Relaxed surfaces of Si4Zr3SeSb (Amm2)

Miller indices refer to the conventional cell with roughly a = 3.7 Å, b = 3.7 Å, c = 48.9 Å. A slab's termination, or an adsorbate's site, needn't be the most stable one. Unless it was free, the lattice is the bulk crystal's, which may come from another functional.

A (001) slab (2 Sb, 2 Se, 8 Si and 6 Zr atoms), relaxed in r2SCAN with the first 10 atoms held:
18
Lattice="3.6803 0 0 0 3.694 0 0 0 37.4542" pbc="T T F"
Zr 0 0 12.758
Sb 1.84 1.847 14.077
Sb 0 0 15.953
Zr 1.84 1.847 17.276
Si 1.84 0 19.362
Si 0 1.847 19.372
Zr 0 0 21.546
Si 1.84 1.847 22.31
Si 0 1.847 23.852
Zr 1.84 0 24.665
Se 0 0 7.43
Zr 1.84 1.847 8.494
Si 1.84 0 10.654
Si 0 1.847 10.655
Si 0 0 26.822
Si 1.84 1.847 26.817
Zr 0 1.847 28.951
Se 1.84 0 30.047
